Relaxed point defects in Ti6Mg18O23 (Pmmm)

Each is one defect in a periodic cell, named by the atoms that it adds and removes. Nearby atoms may have rearranged, and its site needn't be the most stable one. Unless it was free, the lattice is the bulk crystal's, which may come from another functional.

One Ti vacancy (Mg36O46Ti11), relaxed in r2SCAN:
93
Lattice="-5.9636 0 -8.4384 5.9636 8.9516 0 11.9272 17.9031 -16.8769" pbc="T T T"
O 7.533 19.477 -23.236
Mg 8.953 20.9 -23.23
Mg 7.399 19.35 -21.152
Mg 13.365 25.406 -21.153
O 8.944 17.903 -21.094
O 8.953 20.885 -21.086
Mg 10.42 22.388 -21.104
O 11.928 23.874 -21.1
Mg 5.965 14.908 -19.011
O 7.477 16.392 -18.997
Mg 8.923 17.902 -19.03
O 7.476 19.415 -18.997
O 10.428 19.396 -18.981
Mg 8.936 20.897 -18.978
Mg 11.928 20.92 -19.01
O 10.448 22.376 -18.99
O 13.406 22.376 -18.987
Ti 1.347 10.303 -16.87
O 2.99 11.967 -16.898
Mg 4.451 13.435 -16.874
O 5.965 14.885 -16.877
Ti 7.314 16.554 -16.869
O 8.976 17.903 -16.865
Ti 10.552 19.283 -16.851
O 11.923 20.892 -16.875
Mg 13.44 22.383 -16.873
O 14.923 23.846 -16.897
Ti 16.552 25.503 -16.837
Mg 2.968 11.952 -14.786
O 4.48 13.439 -14.767
O 7.447 13.438 -14.769
Mg 8.938 14.907 -14.792
O 10.358 16.33 -14.797
O 10.344 19.488 -14.792
O 1.488 10.455 -14.747
Mg 5.965 14.885 -14.745
O 7.456 16.401 -14.748
Mg 9.029 17.907 -14.722
Mg 11.922 20.839 -14.739
O 2.983 8.952 -12.656
Mg 1.478 10.432 -12.662
Mg 4.526 10.401 -12.714
O 5.963 11.933 -12.661
Mg 4.456 13.418 -12.662
Mg 7.471 13.419 -12.666
Mg 7.443 16.423 -12.665
Mg 10.493 16.456 -12.714
O 2.971 11.935 -12.641
O 5.964 14.922 -12.648
O 8.939 14.921 -12.648
O 11.927 17.903 -12.504
Mg 0 5.935 -10.572
Mg 3.005 8.953 -10.592
O 4.451 10.463 -10.558
Mg 5.963 11.947 -10.573
O 7.443 13.431 -10.552
O 10.415 16.392 -10.559
O 1.499 7.459 -10.543
O 1.496 10.444 -10.529
Mg 2.988 11.944 -10.532
O 4.485 13.43 -10.549
Mg 8.955 14.909 -10.539
Ti 11.927 17.903 -10.315
O -2.996 3.009 -8.458
O 8.938 14.888 -8.46
Ti -4.624 1.352 -8.399
Mg -1.513 4.472 -8.435
O 0.005 5.963 -8.437
Ti 1.376 7.572 -8.413
O 2.952 8.952 -8.426
Ti 4.614 10.301 -8.431
O 5.963 11.97 -8.439
Mg 7.476 13.42 -8.436
Ti 10.58 16.552 -8.431
Ti 5.964 8.952 -6.545
O 1.583 7.367 -6.353
O -1.483 4.465 -6.33
Mg 0.005 6.016 -6.301
Mg 2.996 5.951 -6.347
O 4.476 7.449 -6.309
Mg 2.898 8.948 -6.283
O 4.471 10.453 -6.309
Mg 5.963 11.97 -6.307
O 7.447 13.416 -6.328
Mg -1.479 1.481 -4.226
O 0 2.982 -4.209
Mg 1.508 4.486 -4.223
O 2.993 5.969 -4.203
Mg 4.486 7.471 -4.224
O 5.964 8.952 -4.184
Mg 2.976 5.96 -2.093
O 4.468 7.46 -2.09
Ti 5.964 8.952 -1.856
